Relaxed point defects in TaW3 (Immm)

Each is one defect in a periodic cell, named by the atoms that it adds and removes. Nearby atoms may have rearranged, and its site needn't be the most stable one. Unless it was free, the lattice is the bulk crystal's, which may come from another functional.

One interstitial Fe atom (FeTa16W48), relaxed in r2SCAN with the lattice free:
65
Lattice="6.4442 9.0029 0.0002 6.4438 -9.0032 -0.0002 -6.4442 0.0004 -9.1636" pbc="T T T"
Fe 1.588 6.76 -7.907
W -0.023 -6.75 -6.918
W 1.588 -4.508 -6.86
W 0.012 -2.244 -6.931
W 3.164 -2.244 -6.931
W 1.588 0.021 -6.86
W -3.245 2.253 -6.918
W -0.023 2.262 -6.918
W 3.199 2.262 -6.918
W 4.771 -4.525 -6.847
W -1.596 0.038 -6.846
W 4.772 0.037 -6.847
W 8.032 0.051 -6.797
W 1.588 4.465 -6.797
W 4.849 4.478 -6.846
W -2.99 -2.243 -6.742
W 6.166 -2.244 -6.741
Ta 4.81 -6.745 -4.592
W 3.193 -4.516 -4.607
W 6.417 -4.505 -4.578
Ta 1.588 -2.244 -4.636
Ta 4.789 -2.244 -4.569
Ta 8.032 -2.244 -4.579
W -0.017 0.029 -4.607
W 3.193 0.029 -4.607
W 6.417 0.017 -4.578
W 9.647 0.017 -4.578
Ta 1.588 2.262 -4.592
Ta 4.81 2.258 -4.592
Ta 8.032 2.253 -4.592
W 3.203 4.498 -4.578
W 6.427 4.487 -4.607
Ta 4.831 6.759 -4.568
W 3.357 -2.244 -2.456
W 6.263 6.759 -2.456
W 1.588 -4.549 -2.388
W 1.588 0.061 -2.388
W 4.789 -8.967 -2.332
W 6.416 -6.746 -2.263
W 4.831 -4.524 -2.332
W 6.438 -2.244 -2.264
W 9.626 -2.244 -2.264
W 4.831 0.036 -2.332
W 8.032 0.013 -2.334
W 3.203 2.257 -2.262
W 6.417 2.258 -2.262
W 9.648 2.258 -2.262
W 1.588 4.502 -2.334
W 4.789 4.479 -2.331
W 1.588 -2.244 -0.783
W 8.032 -6.766 -0.008
Ta 3.193 -4.468 -0.008
Ta 6.424 -4.497 -0.013
Ta 9.64 -4.497 -0.013
W 4.825 -2.244 -0.019
W 8.032 -2.244 -0.019
W 11.239 -2.244 -0.02
Ta 3.193 -0.019 -0.008
Ta 6.424 0.009 -0.013
Ta 9.64 0.009 -0.013
W 4.81 2.258 -0.007
W 8.032 2.278 -0.007
W 11.254 2.257 -0.007
Ta 6.427 4.535 -0.007
Ta 6.427 8.984 -0.007
